Relaxed crystal structures

Tl4Nb4O13 (R3m), relaxed in r2SCAN:
{"group": "R3m", "cell": {"a": 7.512, "c": 18.521}, "sites": [["Tl", "3a", 0, 0, 0.123], ["Tl", "9b", 0.1711, 0.8289, 0.9554], ["Nb", "3a", 0, 0, 0.6259], ["Nb", "9b", 0.8317, 0.1683, 0.7897], ["O", "3a", 0, 0, -0.004], ["O", "9b", 0.2089, 0.7911, 0.097], ["O", "9b", 0.791, 0.209, 0.8884], ["O", "9b", 0.2086, 0.7914, 0.3472], ["O", "9b", 0.7902, 0.2098, 0.137]]}
